Relaxed structures from a DFT study of an adlayer of NH2 on Pt(111)

They can include metastable forms and reference structures, such as a clean host or a free molecule. Learned potentials proposed many of the starting structures, and made any amorphous part.

A slab (H30N15Pt76), relaxed in rev-vdW-DF2 with the first 38 atoms held:
121
Lattice="12.1874 0 0 -6.0937 10.5546 0 0 0 22.5" pbc="T T F"
Pt 0 0 6
Pt 4.811 0.555 6
Pt 9.622 1.111 6
Pt 2.245 1.667 6
Pt 7.056 2.222 6
Pt -0.321 2.777 6
Pt 4.49 3.333 6
Pt 9.301 3.889 6
Pt 1.924 4.444 6
Pt 6.735 5 6
Pt -0.641 5.555 6
Pt 4.169 6.111 6
Pt -3.207 6.666 6
Pt 1.604 7.222 6
Pt 6.414 7.777 6
Pt -0.962 8.333 6
Pt 3.849 8.888 6
Pt -3.528 9.444 6
Pt 1.283 9.999 6
Pt 3.207 0.37 8.283
Pt 8.018 0.926 8.283
Pt 0.641 1.481 8.283
Pt 5.452 2.037 8.283
Pt 10.263 2.592 8.283
Pt 2.886 3.148 8.283
Pt 7.697 3.703 8.283
Pt 0.321 4.259 8.283
Pt 5.132 4.814 8.283
Pt -2.245 5.37 8.283
Pt 2.566 5.925 8.283
Pt 7.377 6.481 8.283
Pt 0 7.036 8.283
Pt 4.811 7.592 8.283
Pt -2.566 8.147 8.283
Pt 2.245 8.703 8.283
Pt -5.132 9.258 8.283
Pt -0.321 9.814 8.283
Pt 4.49 10.369 8.283
Pt 1.622 0.179 10.55
Pt -1.222 4.054 10.483
Pt 8.269 5.129 10.455
Pt -1.532 6.845 10.466
Pt -4.279 7.935 10.49
Pt -1.933 9.593 10.521
Pt 6.494 0.75 10.59
Pt 11.289 1.315 10.571
Pt 3.933 1.814 10.618
Pt 8.693 2.442 10.615
Pt 1.431 2.968 10.589
Pt 6.082 3.509 10.639
Pt 0.991 5.71 10.606
Pt 3.163 7.398 10.57
Pt 0.651 8.557 10.622
Pt 5.391 9.069 10.577
Pt 2.864 10.247 10.579
Pt 3.544 4.64 10.736
Pt 5.697 6.305 10.673
Pt -3.163 6.531 12.524
Pt 4.971 0.351 12.784
Pt -0.113 2.645 12.774
Pt 9.445 3.873 12.789
Pt -0.516 5.428 12.817
Pt 3.838 8.975 12.76
Pt -3.445 9.259 12.754
Pt 9.816 1.216 12.932
Pt 2.484 1.375 12.928
Pt 6.869 4.893 12.932
Pt 1.517 7.246 12.869
Pt -1.03 8.114 12.893
Pt -6.024 10.485 12.859
Pt 7.299 2.201 13.016
Pt 4.716 3.08 13.033
Pt 4.254 6.027 12.994
Pt 6.542 7.692 13.036
Pt 2.104 4.177 13.101
Pt 1.393 10.016 13.35
N -1.765 4.75 14.416
N -4.311 8.434 14.406
N 0.86 3.297 14.504
N 3.123 5.27 14.487
N 5.259 7.016 14.486
N -0.213 10.489 14.537
N 2.951 9.368 14.575
H -3.754 7.603 14.68
H -2.358 5.425 14.904
N 1.341 7.128 14.936
N 2.571 1.102 14.98
N 10.054 1.419 14.981
H 1.386 2.564 15.027
N 7.076 5.061 14.978
H 2.586 6.026 14.974
H 4.715 7.721 14.991
N -1.31 8.108 14.953
H -0.577 9.633 15.026
N 6.177 10.381 14.965
H 2.52 0.082 15.121
H 5.967 0.767 15.127
H 10.978 1.848 15.117
N 7.462 2.281 15.066
N 4.792 3.013 15.099
H -1.463 4.019 15.068
H 0.437 4.003 15.113
H 3.698 4.705 15.116
H 0.703 6.335 15.104
H 5.742 6.317 15.094
H 2.671 8.558 15.146
H 3.332 10.185 15.094
H 7.759 5.804 15.181
H 0.771 7.927 15.243
H -2.256 8.436 15.179
H -5.483 9.497 15.16
H 0.65 0.604 15.334
H 3.538 1.319 15.252
H 9.373 2.142 15.262
H 7.524 4.176 15.282
H -1.24 7.153 15.317
H 7.76 1.352 15.386
H 6.491 2.409 15.404
H 5.298 3.862 15.403
H 5.23 10.433 15.354
H 3.853 3.046 15.512

A slab (H30N15Pt76), relaxed in rev-vdW-DF2 with the first 38 atoms held:
121
Lattice="12.1874 0 0 -6.0937 10.5546 0 0 0 22.5" pbc="T T F"
Pt 0 0 6
Pt 4.811 0.555 6
Pt 9.622 1.111 6
Pt 2.245 1.667 6
Pt 7.056 2.222 6
Pt -0.321 2.777 6
Pt 4.49 3.333 6
Pt 9.301 3.889 6
Pt 1.924 4.444 6
Pt 6.735 5 6
Pt -0.641 5.555 6
Pt 4.169 6.111 6
Pt -3.207 6.666 6
Pt 1.604 7.222 6
Pt 6.414 7.777 6
Pt -0.962 8.333 6
Pt 3.849 8.888 6
Pt -3.528 9.444 6
Pt 1.283 9.999 6
Pt 3.207 0.37 8.283
Pt 8.018 0.926 8.283
Pt 0.641 1.481 8.283
Pt 5.452 2.037 8.283
Pt 10.263 2.592 8.283
Pt 2.886 3.148 8.283
Pt 7.697 3.703 8.283
Pt 0.321 4.259 8.283
Pt 5.132 4.814 8.283
Pt -2.245 5.37 8.283
Pt 2.566 5.925 8.283
Pt 7.377 6.481 8.283
Pt 0 7.036 8.283
Pt 4.811 7.592 8.283
Pt -2.566 8.147 8.283
Pt 2.245 8.703 8.283
Pt -5.132 9.258 8.283
Pt -0.321 9.814 8.283
Pt 4.49 10.369 8.283
Pt -1.227 4.066 10.491
Pt 3.533 4.574 10.542
Pt 8.273 5.143 10.462
Pt -1.539 6.859 10.463
Pt -4.293 7.981 10.48
Pt -1.945 9.608 10.527
Pt 1.592 0.191 10.553
Pt 6.504 0.734 10.582
Pt 11.277 1.328 10.601
Pt 3.923 1.809 10.594
Pt 8.699 2.429 10.607
Pt 1.399 2.964 10.586
Pt 6.1 3.504 10.628
Pt 0.992 5.708 10.632
Pt 5.723 6.31 10.587
Pt 3.164 7.43 10.576
Pt 0.648 8.544 10.602
Pt 5.367 9.086 10.647
Pt 2.886 10.199 10.745
Pt -3.207 6.635 12.508
Pt 4.189 5.996 12.699
Pt 4.894 0.49 12.778
Pt -0.075 2.807 12.814
Pt 9.385 3.991 12.768
Pt -0.58 5.518 12.832
Pt -3.424 9.358 12.758
Pt 0.063 0.087 12.908
Pt 2.426 1.512 12.918
Pt 1.523 7.268 12.884
Pt -1.014 8.203 12.871
Pt 9.818 1.364 12.967
Pt 7.245 2.351 12.961
Pt 4.632 3.186 12.966
Pt 6.776 5.031 12.955
Pt 6.503 7.747 12.994
Pt 3.868 9.019 13.014
Pt 1.333 10.159 13.121
Pt 2.087 4.426 13.294
N -1.867 4.856 14.419
N 5.05 8.066 14.42
N -4.351 8.51 14.398
N 5.93 0.048 14.46
N 3.379 5.504 14.49
N 0.837 3.415 14.584
N 2.684 9.618 14.568
H -2.535 5.463 14.905
H 4.637 7.24 14.858
H -3.845 7.777 14.903
N -1.27 8.183 14.928
H 6.186 0.889 15.018
N 2.583 1.223 14.961
N 9.982 1.649 15.006
N 7.226 2.34 15.014
N 4.633 3.297 15.02
H 3.988 4.822 15.023
N 6.948 5.216 14.99
H 2.878 6.25 15.011
N 1.389 7.231 14.951
H -4.913 9.17 14.995
H -0.466 9.759 14.99
N -6.038 10.525 14.98
H 3.592 1.159 15.144
H 1.385 2.679 15.082
H -1.526 4.136 15.062
H 5.416 8.728 15.119
H 2.399 8.807 15.145
H 3.071 10.43 15.087
H 2.261 0.27 15.159
H 10.966 1.879 15.188
H 9.479 2.519 15.214
H 0.349 4.054 15.219
H 6.878 6.214 15.225
H 0.966 6.323 15.194
H -1.324 7.208 15.245
H 0.637 7.889 15.209
H -2.175 8.612 15.153
H 11.27 0.057 15.291
H 5.442 2.741 15.344
H 7.479 3.297 15.315
H 0.519 0.799 15.368
H 7.957 1.711 15.357
H 3.774 2.877 15.389
H 6.075 4.799 15.356

A slab (H30N15Pt76), relaxed in rev-vdW-DF2 with the first 38 atoms held:
121
Lattice="12.1874 0 0 -6.0937 10.5546 0 0 0 22.5" pbc="T T F"
Pt 0 0 6
Pt 4.811 0.555 6
Pt 9.622 1.111 6
Pt 2.245 1.667 6
Pt 7.056 2.222 6
Pt -0.321 2.777 6
Pt 4.49 3.333 6
Pt 9.301 3.889 6
Pt 1.924 4.444 6
Pt 6.735 5 6
Pt -0.641 5.555 6
Pt 4.169 6.111 6
Pt -3.207 6.666 6
Pt 1.604 7.222 6
Pt 6.414 7.777 6
Pt -0.962 8.333 6
Pt 3.849 8.888 6
Pt -3.528 9.444 6
Pt 1.283 9.999 6
Pt 3.207 0.37 8.283
Pt 8.018 0.926 8.283
Pt 0.641 1.481 8.283
Pt 5.452 2.037 8.283
Pt 10.263 2.592 8.283
Pt 2.886 3.148 8.283
Pt 7.697 3.703 8.283
Pt 0.321 4.259 8.283
Pt 5.132 4.814 8.283
Pt -2.245 5.37 8.283
Pt 2.566 5.925 8.283
Pt 7.377 6.481 8.283
Pt 0 7.036 8.283
Pt 4.811 7.592 8.283
Pt -2.566 8.147 8.283
Pt 2.245 8.703 8.283
Pt -5.132 9.258 8.283
Pt -0.321 9.814 8.283
Pt 4.49 10.369 8.283
Pt -1.213 4.057 10.485
Pt 8.291 5.141 10.462
Pt -1.559 6.837 10.48
Pt -4.272 7.969 10.49
Pt 5.388 9.114 10.536
Pt 1.626 0.18 10.596
Pt 6.484 0.742 10.602
Pt 11.308 1.335 10.597
Pt 3.924 1.801 10.626
Pt 8.702 2.448 10.606
Pt 1.432 2.968 10.595
Pt 6.09 3.488 10.626
Pt 0.993 5.717 10.594
Pt 5.693 6.24 10.556
Pt 3.174 7.401 10.569
Pt 0.641 8.553 10.598
Pt -1.951 9.579 10.551
Pt 2.863 10.259 10.572
Pt 3.536 4.632 10.765
Pt -3.245 6.61 12.572
Pt 6.423 7.74 12.731
Pt 3.85 9.02 12.738
Pt 4.916 0.383 12.797
Pt -0.082 2.671 12.807
Pt 9.432 3.934 12.771
Pt -0.52 5.456 12.797
Pt 1.526 7.261 12.842
Pt 9.831 1.279 12.927
Pt 6.842 4.926 12.886
Pt -1.049 8.135 12.865
Pt -3.538 9.255 12.899
Pt -6.027 10.497 12.944
Pt 2.455 1.394 12.961
Pt 7.288 2.245 12.987
Pt 4.699 3.11 13.025
Pt 4.282 6.1 13.021
Pt 2.119 4.237 13.129
Pt 1.391 10.066 13.217
N -1.764 4.794 14.394
N 5.394 7.156 14.409
N 0.869 3.354 14.52
N 3.162 5.324 14.506
N 2.903 9.442 14.51
N -0.177 10.492 14.487
N 7.091 5.122 14.923
H -2.332 5.483 14.894
N 1.387 7.168 14.902
H 4.92 7.895 14.935
N -1.194 8.093 14.912
N -3.819 8.813 14.884
N 2.574 1.247 15.011
N 9.988 1.49 14.969
N 7.427 2.33 15.029
H 1.409 2.616 15.044
H -1.462 4.055 15.036
H 2.635 6.088 14.992
H 5.9 6.457 15.002
H -3.918 7.79 14.955
H -0.498 9.619 14.981
H 3.261 10.27 15.032
N 6.103 10.301 14.976
H 6.05 0.754 15.09
N 4.809 3.077 15.084
H 0.42 4.05 15.122
H 3.732 4.752 15.132
H 7.834 5.817 15.083
H 0.794 6.346 15.093
H 2.628 8.627 15.08
H -4.773 9.184 15.125
H 3.568 1.372 15.237
H 10.954 1.767 15.173
H 9.386 2.285 15.23
H 7.489 4.214 15.236
H 0.765 7.935 15.199
H -2.135 8.453 15.177
H 2.425 0.258 15.253
H -1.127 7.13 15.255
H 5.131 10.354 15.292
H 0.465 0.58 15.373
H 7.794 1.436 15.372
H 6.449 2.424 15.363
H 5.309 3.932 15.378
H 3.876 3.083 15.512

A slab (H30N15Pt76), relaxed in rev-vdW-DF2 with the first 38 atoms held:
121
Lattice="12.1874 0 0 -6.0937 10.5546 0 0 0 22.5" pbc="T T F"
Pt 0 0 6
Pt 4.811 0.555 6
Pt 9.622 1.111 6
Pt 2.245 1.667 6
Pt 7.056 2.222 6
Pt -0.321 2.777 6
Pt 4.49 3.333 6
Pt 9.301 3.889 6
Pt 1.924 4.444 6
Pt 6.735 5 6
Pt -0.641 5.555 6
Pt 4.169 6.111 6
Pt -3.207 6.666 6
Pt 1.604 7.222 6
Pt 6.414 7.777 6
Pt -0.962 8.333 6
Pt 3.849 8.888 6
Pt -3.528 9.444 6
Pt 1.283 9.999 6
Pt 3.207 0.37 8.283
Pt 8.018 0.926 8.283
Pt 0.641 1.481 8.283
Pt 5.452 2.037 8.283
Pt 10.263 2.592 8.283
Pt 2.886 3.148 8.283
Pt 7.697 3.703 8.283
Pt 0.321 4.259 8.283
Pt 5.132 4.814 8.283
Pt -2.245 5.37 8.283
Pt 2.566 5.925 8.283
Pt 7.377 6.481 8.283
Pt 0 7.036 8.283
Pt 4.811 7.592 8.283
Pt -2.566 8.147 8.283
Pt 2.245 8.703 8.283
Pt -5.132 9.258 8.283
Pt -0.321 9.814 8.283
Pt 4.49 10.369 8.283
Pt 8.276 5.149 10.439
Pt -1.234 4.061 10.491
Pt 5.72 6.34 10.523
Pt -1.611 6.838 10.502
Pt -4.318 8.002 10.461
Pt -1.98 9.572 10.541
Pt 1.582 0.19 10.566
Pt 6.504 0.722 10.597
Pt 11.283 1.327 10.615
Pt 3.924 1.802 10.592
Pt 8.696 2.43 10.624
Pt 1.408 2.981 10.565
Pt 6.098 3.49 10.608
Pt 3.54 4.614 10.604
Pt 0.987 5.747 10.59
Pt 3.153 7.473 10.563
Pt 0.61 8.543 10.602
Pt 5.384 9.078 10.749
Pt 2.903 10.199 10.81
Pt -3.456 6.681 12.536
Pt 4.292 6.237 12.69
Pt 4.829 0.381 12.755
Pt -0.029 2.823 12.813
Pt 9.359 4.102 12.775
Pt 6.64 4.899 12.808
Pt -0.52 5.508 12.768
Pt -3.629 9.334 12.804
Pt 2.421 1.496 12.908
Pt 1.469 7.371 12.876
Pt -1.169 8.122 12.906
Pt 0.06 0.074 12.975
Pt 9.86 1.469 12.971
Pt 7.298 2.33 13.025
Pt 4.656 3.089 12.989
Pt 2.199 4.425 13.093
Pt 3.936 9.067 13.109
Pt 1.325 10.195 13.094
Pt 6.526 7.525 13.761
N -1.802 5 14.357
N 3.378 5.572 14.378
N -0.207 10.533 14.439
N 0.942 3.532 14.507
N 2.684 9.768 14.57
N 6.732 5.697 14.707
N -4.228 8.699 14.657
H -2.184 5.849 14.8
N 4.911 8.291 14.768
H 2.807 6.266 14.909
N -1.604 7.869 14.946
H 9.189 0.046 15.044
N 0.071 0.141 15.041
H 6.038 0.796 15.04
N 2.599 1.318 14.958
N 9.987 1.775 15.007
H 1.461 2.793 15.034
H 3.928 4.945 14.966
N 1.425 7.264 14.954
H -0.478 9.7 14.966
N 7.373 2.459 15.073
N 4.683 3.079 15.062
H 0.461 4.209 15.104
H -1.531 4.298 15.052
H -3.506 8.14 15.138
H 2.45 0.329 15.18
H 3.593 1.47 15.175
H 10.916 2.179 15.179
H 9.302 2.511 15.241
H 7.622 5.532 15.187
H 0.842 6.446 15.181
H 2.438 9.004 15.211
H -4.774 9.396 15.214
H 11.307 0.403 15.332
H 0.653 0.937 15.329
H 4.325 7.615 15.268
H 0.871 8.057 15.294
H 7.768 1.582 15.436
H 6.4 2.489 15.408
H 3.744 3.253 15.442
H 5.292 3.831 15.402
H 5.959 5.533 15.358
H -1.805 8.76 15.419
H 5.237 9.053 15.383
H -0.826 7.443 15.455

A slab (H36N18Pt76), relaxed in rev-vdW-DF2 with the first 38 atoms held:
130
Lattice="12.1874 0 0 -6.0937 10.5546 0 0 0 22.5" pbc="T T F"
Pt 0 0 6
Pt 4.811 0.555 6
Pt 9.622 1.111 6
Pt 2.245 1.667 6
Pt 7.056 2.222 6
Pt -0.321 2.777 6
Pt 4.49 3.333 6
Pt 9.301 3.889 6
Pt 1.924 4.444 6
Pt 6.735 5 6
Pt -0.641 5.555 6
Pt 4.169 6.111 6
Pt -3.207 6.666 6
Pt 1.604 7.222 6
Pt 6.414 7.777 6
Pt -0.962 8.333 6
Pt 3.849 8.888 6
Pt -3.528 9.444 6
Pt 1.283 9.999 6
Pt 3.207 0.37 8.283
Pt 8.018 0.926 8.283
Pt 0.641 1.481 8.283
Pt 5.452 2.037 8.283
Pt 10.263 2.592 8.283
Pt 2.886 3.148 8.283
Pt 7.697 3.703 8.283
Pt 0.321 4.259 8.283
Pt 5.132 4.814 8.283
Pt -2.245 5.37 8.283
Pt 2.566 5.925 8.283
Pt 7.377 6.481 8.283
Pt 0 7.036 8.283
Pt 4.811 7.592 8.283
Pt -2.566 8.147 8.283
Pt 2.245 8.703 8.283
Pt -5.132 9.258 8.283
Pt -0.321 9.814 8.283
Pt 4.49 10.369 8.283
Pt 8.608 2.33 10.491
Pt 0.71 8.54 10.488
Pt 5.551 9.037 10.549
Pt -1.966 9.61 10.505
Pt 3.053 10.208 10.499
Pt 1.623 0.158 10.554
Pt 6.296 0.734 10.561
Pt 3.763 1.858 10.639
Pt 1.259 3.005 10.568
Pt 6.028 3.494 10.57
Pt -1.268 4.127 10.554
Pt 3.494 4.647 10.623
Pt 8.348 5.122 10.596
Pt 0.955 5.8 10.646
Pt 5.787 6.255 10.604
Pt 3.25 7.413 10.592
Pt -4.128 7.868 10.57
Pt 11.265 1.356 10.697
Pt -1.567 6.843 10.776
Pt 1.475 10.075 12.597
Pt 9.057 3.686 12.714
Pt -0.754 8.623 12.731
Pt 6.72 2.184 12.832
Pt 4.122 8.842 12.849
Pt -5.855 10.346 12.812
Pt 2.013 1.851 12.852
Pt -0.408 3.184 12.87
Pt 6.624 4.876 12.947
Pt 6.546 7.577 12.946
Pt -3.382 8.986 12.862
Pt 4.531 0.658 12.955
Pt 9.777 1.063 12.993
Pt 4.258 3.442 12.995
Pt 1.884 4.791 12.984
Pt 4.221 6.145 12.976
Pt 1.778 7.467 12.97
Pt -3.19 6.271 13.108
Pt -0.578 6.19 13.431
N 8.485 0.106 14.282
N 3.066 0.977 14.331
N 0.758 2.387 14.322
N 9.432 2.554 14.393
N -0.873 4.427 14.387
N -0.786 9.881 14.375
N 0.189 0.007 14.847
H 2.769 0.075 14.761
H 7.898 0.816 14.805
H 0.512 1.436 14.811
H -1.837 4.607 14.784
H 3.086 10.039 14.826
H 0.108 10.116 14.806
N 6.783 1.962 14.893
H 1.18 3.158 14.9
N -3.219 8.938 14.921
N 4.151 8.98 14.892
H 3.332 1.665 15.036
H 8.606 2.345 14.968
H 10.247 2.754 14.972
N 6.594 4.667 14.982
N 4.258 6.231 15.005
N 6.568 7.632 14.991
N 1.825 7.771 14.993
H 11.382 0.025 15.107
N 4.162 3.413 15.078
N 1.736 4.763 15.064
N -3.138 5.679 15.102
H -2.633 8.12 15.118
H -1.546 9.694 15.053
H 5.937 1.491 15.226
H 5.676 4.23 15.169
H -0.196 4.331 15.152
H 5.676 7.105 15.228
H 3.455 8.297 15.231
H 1.59 8.758 15.154
H 6.819 2.912 15.302
H 8.234 5.055 15.252
H 4.299 5.258 15.345
H 3.369 6.67 15.293
H 7.348 7.025 15.257
H -4.146 8.69 15.296
H 5.066 8.711 15.251
H -5.542 9.701 15.275
H 3.188 3.393 15.396
H 2.618 5.107 15.437
H 1.071 5.492 15.353
H 6.453 5.598 15.372
N -0.584 6.737 15.421
H 1.054 7.249 15.437
H 4.665 2.627 15.495
H -0.793 7.74 15.457
H -1.391 6.253 15.833
H -3.245 6.464 15.757

A slab (H36N18Pt76), relaxed in rev-vdW-DF2 with the first 38 atoms held:
130
Lattice="12.1874 0 0 -6.0937 10.5546 0 0 0 22.5" pbc="T T F"
Pt 0 0 6
Pt 4.811 0.555 6
Pt 9.622 1.111 6
Pt 2.245 1.667 6
Pt 7.056 2.222 6
Pt -0.321 2.777 6
Pt 4.49 3.333 6
Pt 9.301 3.889 6
Pt 1.924 4.444 6
Pt 6.735 5 6
Pt -0.641 5.555 6
Pt 4.169 6.111 6
Pt -3.207 6.666 6
Pt 1.604 7.222 6
Pt 6.414 7.777 6
Pt -0.962 8.333 6
Pt 3.849 8.888 6
Pt -3.528 9.444 6
Pt 1.283 9.999 6
Pt 3.207 0.37 8.283
Pt 8.018 0.926 8.283
Pt 0.641 1.481 8.283
Pt 5.452 2.037 8.283
Pt 10.263 2.592 8.283
Pt 2.886 3.148 8.283
Pt 7.697 3.703 8.283
Pt 0.321 4.259 8.283
Pt 5.132 4.814 8.283
Pt -2.245 5.37 8.283
Pt 2.566 5.925 8.283
Pt 7.377 6.481 8.283
Pt 0 7.036 8.283
Pt 4.811 7.592 8.283
Pt -2.566 8.147 8.283
Pt 2.245 8.703 8.283
Pt -5.132 9.258 8.283
Pt -0.321 9.814 8.283
Pt 4.49 10.369 8.283
Pt 11.322 1.321 10.544
Pt 8.586 2.337 10.481
Pt -1.283 4.116 10.53
Pt 0.704 8.53 10.512
Pt -1.947 9.591 10.501
Pt 2.987 10.192 10.532
Pt 1.65 0.132 10.565
Pt 6.325 0.708 10.632
Pt 3.773 1.858 10.623
Pt 1.261 3.011 10.571
Pt 6.022 3.486 10.581
Pt 3.488 4.66 10.598
Pt 8.343 5.106 10.626
Pt 0.942 5.805 10.618
Pt 5.775 6.253 10.61
Pt 3.251 7.421 10.607
Pt -4.126 7.848 10.563
Pt 5.529 9.03 10.555
Pt -1.568 6.822 10.832
Pt 9.876 1.098 12.729
Pt 9.009 3.617 12.767
Pt -0.719 8.682 12.76
Pt -3.389 8.984 12.838
Pt 1.573 10.214 12.811
Pt -5.878 10.351 12.793
Pt 4.46 0.67 12.944
Pt 1.941 1.873 12.88
Pt 6.678 2.178 12.898
Pt -0.436 3.251 12.87
Pt 4.223 3.457 12.939
Pt 1.842 4.782 12.936
Pt 6.585 4.89 12.947
Pt 1.711 7.46 12.941
Pt 6.487 7.612 12.93
Pt 4.026 8.921 12.912
Pt 4.176 6.2 13.001
Pt -3.25 6.247 13.127
Pt -0.666 6.239 13.492
N 3.026 1.015 14.346
N 9.424 2.28 14.343
N 0.67 2.412 14.319
N -0.949 4.437 14.415
N -0.887 9.925 14.361
H 2.758 0.102 14.774
H 1.152 3.202 14.832
H -1.92 4.57 14.81
H -0.002 10.212 14.823
N 1.691 10.259 14.833
N 0.122 0.025 14.857
H 8.578 2.025 14.863
N 6.567 2.06 14.929
N -3.265 8.964 14.9
N 4.112 9.129 14.942
H 0.403 1.051 14.976
H 3.355 1.695 15.036
H 10.209 2.501 14.96
N 4.216 3.395 14.985
N 1.736 4.734 15.005
N 6.606 4.696 14.975
N 4.062 6.136 15.04
N 1.807 7.62 14.961
N 6.606 7.672 14.986
H -1.672 9.718 15.002
H 8.719 0.04 15.097
N -3.184 5.691 15.125
H -2.677 8.152 15.12
H 1.693 9.236 15.109
H 5.21 10.435 15.103
H 6.968 1.151 15.235
H 5.749 4.161 15.197
H -0.281 4.318 15.186
H 2.539 6.939 15.219
H 7.412 7.066 15.171
H 4.848 2.609 15.26
H 7.055 2.865 15.346
H 8.178 5.072 15.282
H 2.629 5.168 15.295
H 1.049 5.433 15.31
H 5.815 7.105 15.296
H 3.294 8.632 15.318
H -4.191 8.712 15.269
H 4.964 8.657 15.256
H 3.273 3.384 15.39
H 4.487 5.274 15.396
H 6.418 5.617 15.363
H 0.935 7.288 15.407
H -5.443 9.866 15.362
N -0.655 6.792 15.478
H -0.892 7.789 15.532
H 4.338 6.963 15.566
H -3.248 6.47 15.791
H -1.427 6.278 15.915

A slab (H36N18Pt76), relaxed in rev-vdW-DF2 with the first 38 atoms held:
130
Lattice="12.1874 0 0 -6.0937 10.5546 0 0 0 22.5" pbc="T T F"
Pt 0 0 6
Pt 4.811 0.555 6
Pt 9.622 1.111 6
Pt 2.245 1.667 6
Pt 7.056 2.222 6
Pt -0.321 2.777 6
Pt 4.49 3.333 6
Pt 9.301 3.889 6
Pt 1.924 4.444 6
Pt 6.735 5 6
Pt -0.641 5.555 6
Pt 4.169 6.111 6
Pt -3.207 6.666 6
Pt 1.604 7.222 6
Pt 6.414 7.777 6
Pt -0.962 8.333 6
Pt 3.849 8.888 6
Pt -3.528 9.444 6
Pt 1.283 9.999 6
Pt 3.207 0.37 8.283
Pt 8.018 0.926 8.283
Pt 0.641 1.481 8.283
Pt 5.452 2.037 8.283
Pt 10.263 2.592 8.283
Pt 2.886 3.148 8.283
Pt 7.697 3.703 8.283
Pt 0.321 4.259 8.283
Pt 5.132 4.814 8.283
Pt -2.245 5.37 8.283
Pt 2.566 5.925 8.283
Pt 7.377 6.481 8.283
Pt 0 7.036 8.283
Pt 4.811 7.592 8.283
Pt -2.566 8.147 8.283
Pt 2.245 8.703 8.283
Pt -5.132 9.258 8.283
Pt -0.321 9.814 8.283
Pt 4.49 10.369 8.283
Pt 1.536 0.234 10.476
Pt 6.475 0.739 10.548
Pt 3.859 1.947 10.489
Pt -1.291 4.043 10.528
Pt -1.649 6.872 10.483
Pt -4.166 7.869 10.451
Pt -1.963 9.622 10.46
Pt 11.214 1.348 10.649
Pt 1.334 3.066 10.591
Pt 6.151 3.541 10.65
Pt 0.979 5.791 10.601
Pt 5.816 6.237 10.631
Pt 3.199 7.424 10.578
Pt 5.457 9.044 10.588
Pt 2.896 10.182 10.556
Pt 8.366 5.145 10.746
Pt 0.657 8.493 10.693
Pt 8.705 2.454 10.834
Pt 3.599 4.746 10.754
Pt -0.829 5.606 12.596
Pt -3.679 9.458 12.583
Pt 4.668 0.52 12.651
Pt 6.813 7.355 12.732
Pt 2.277 1.597 12.763
Pt -1.338 8.339 12.834
Pt 4.051 8.46 12.796
Pt 6.944 2.042 12.943
Pt -0.277 2.806 12.888
Pt 4.568 3.201 12.941
Pt 2.079 4.441 12.897
Pt 5.904 10.468 12.864
Pt 9.291 0.541 13.006
Pt 0.86 9.857 13.032
Pt 8.64 5.639 13.326
Pt 4.77 5.88 13.333
Pt 1.096 7.169 13.339
Pt 9.342 3.102 13.442
N 2.732 8.018 14.23
N -4.367 8.428 14.21
N -0.249 1.328 14.298
N -1.779 5.731 14.337
N 5.173 9.225 14.346
N 0.79 3.798 14.351
N 3.134 5.241 14.406
H -3.561 8.001 14.693
N 2.328 1.115 14.806
H 11.079 1.137 14.839
H -1.831 6.675 14.774
H 5.662 8.434 14.785
H 2.491 8.862 14.758
H 2.045 0.13 14.87
H 0.609 1.374 14.882
H 0.387 4.571 14.888
H 2.464 5.823 14.949
H 3.144 7.353 14.889
N -1.772 8.397 14.884
H -4.926 8.984 14.863
N 6.773 1.977 14.978
N 4.358 2.848 14.981
H 1.239 3.119 14.983
H 3.459 4.498 15.031
H -1.731 4.844 14.983
H 4.585 9.799 14.998
N 9.435 0.466 15.109
H 3.316 1.109 15.093
H -2.124 9.341 15.088
N 0.782 9.855 15.117
H 5.757 1.852 15.188
Pt 7.335 3.848 15.242
H 3.371 2.826 15.252
N 7.961 5.761 15.285
N 5.317 6.476 15.253
N 0.865 6.565 15.343
H 7.351 1.225 15.352
N 10.159 3.408 15.387
H 7.169 6.426 15.373
H -0.903 8.332 15.415
H 0.633 8.874 15.361
H -0.104 10.307 15.368
H 2.488 10.519 15.42
H 9.311 1.415 15.48
H 4.848 3.557 15.546
H -1.287 2.749 15.633
H -0.119 6.412 15.58
H 4.526 6.954 15.707
H 5.408 5.604 15.81
H 8.712 5.998 15.944
H 1.196 7.277 16.007
H 9.414 3.339 16.096
N 6.219 4.135 16.929
H 6.12 3.24 17.422
H 6.748 4.734 17.575
